Relaxed structures: P3121 BiPO4(0001) on R-3m RbLuO2(0001)

2 cells of BiPO4(0001) on 8 of RbLuO2(0001), with [1-210] along [1-210]; the film is strained by −3.2% and −3.2% in the plane and +1.3% along its normal. The learned potential PET-MAD placed the film on the substrate, for up to three pairs of terminations. DFT then relaxed up to 6 Å on each side of the interface, with the rest of the substrate held and the rest of the film rigid, and the same atoms of each slab alone.

The strained slab of P3121 BiPO4(0001) alone (18 Bi, 72 O and 18 P atoms), relaxed in r2SCAN+rVV10:
108
Lattice="-6.7329 0 0 0 -11.6617 0 0 0 33.6" pbc="T T F"
O -1.101 -9.534 7.17
Bi -2.934 -8.269 7.184
O -5.212 -4.201 7.175
O -3.942 -6.38 7.257
O -6.296 -11.543 7.414
P -4.413 -5.097 8.035
P -0.536 -10.595 8.133
O -3.15 -4.545 8.776
O -1.669 -11.252 8.943
Bi -0.947 -5.137 8.908
Bi -4.62 -11.435 9.002
O -3.798 -9.011 9.03
O -1.966 -7.493 9.049
O -6.328 -9.977 9.239
O -0.697 -3.078 9.226
O -5.324 -5.554 9.263
O -5.284 -1.77 9.421
P -2.956 -8.169 10.061
P -6.437 -2.411 10.181
O -3.799 -7.228 10.872
O -2.279 -9.043 11.096
O -1.508 -5.368 11.068
O -0.455 -1.443 11.088
O -5.118 -11.127 11.213
Bi -0.894 -10.943 11.228
Bi -4.253 -5.073 11.223
O -5.871 -3.424 11.2
O -2.847 -0.257 11.51
O -6.017 -6.189 11.768
P -4.103 -11.58 12.293
P -0.634 -5.775 12.306
O -1.197 -6.952 13.121
O -4.563 -1.121 13.121
O -3.959 -10.46 13.349
O -0.593 -4.629 13.349
Bi -2.955 -8.252 13.382
O -3.997 -6.064 13.427
Bi -6.322 -2.421 13.382
O -0.63 -0.234 13.427
O -1.179 -9.558 13.637
O -4.546 -3.727 13.637
P -0.799 -10.778 14.473
P -4.166 -4.948 14.473
O -6.27 -10.498 15.286
O -2.904 -4.667 15.286
O -1.856 -11.155 15.526
O -5.222 -5.324 15.526
Bi -4.264 -11.39 15.561
O -2.302 -7.533 15.596
Bi -0.898 -5.559 15.561
O -5.669 -1.702 15.596
O -4.032 -9.212 15.842
O -0.665 -3.381 15.842
P -3.157 -8.257 16.651
P -6.523 -2.426 16.651
O -4.022 -7.315 17.486
O -0.656 -1.484 17.486
Bi -0.903 -10.96 17.745
O -2.277 -8.962 17.698
Bi -4.269 -5.129 17.745
O -5.643 -3.132 17.698
O -5.221 -11.183 17.779
O -1.855 -5.352 17.779
O -6.277 -6.002 17.996
O -2.911 -0.171 17.996
P -4.163 -11.562 18.827
P -0.796 -5.731 18.827
O -1.197 -6.952 19.652
O -4.563 -1.121 19.652
O -3.959 -10.46 19.88
Bi -2.955 -8.252 19.913
O -0.593 -4.629 19.88
Bi -6.322 -2.421 19.913
O -3.997 -6.064 19.957
O -0.63 -0.234 19.957
O -1.179 -9.558 20.168
O -4.546 -3.727 20.168
P -0.686 -10.748 20.985
P -4.097 -4.932 20.995
O -6.117 -10.405 21.689
O -2.819 -4.594 21.745
Bi -4.225 -11.415 22.138
O -2.411 -7.348 22.073
Bi -0.907 -5.535 22.14
O -5.078 -5.334 22.148
O -0.612 -3.301 22.138
O -5.691 -1.595 22.1
O -1.64 -11.164 22.159
O -3.811 -9.27 22.4
P -6.528 -2.425 23.063
P -3.005 -8.244 23.185
O -1.861 -8.84 24.005
O -0.683 -1.576 24.02
O -3.916 -7.435 24.097
O -5.677 -3.219 24.089
O -5.276 -11.342 24.196
Bi -1.034 -10.796 24.24
O -1.655 -4.917 24.237
Bi -4.345 -5.379 24.277
O -6.319 -6.188 24.548
O -2.928 -0.153 24.512
P -4.255 -11.642 25.364
P -0.777 -5.563 25.385
O -4.591 -1.441 25.889
Bi -6.546 -2.322 25.982
O -1.54 -6.484 26.235
O -0.08 -4.414 26.25
O -4.202 -10.634 26.429
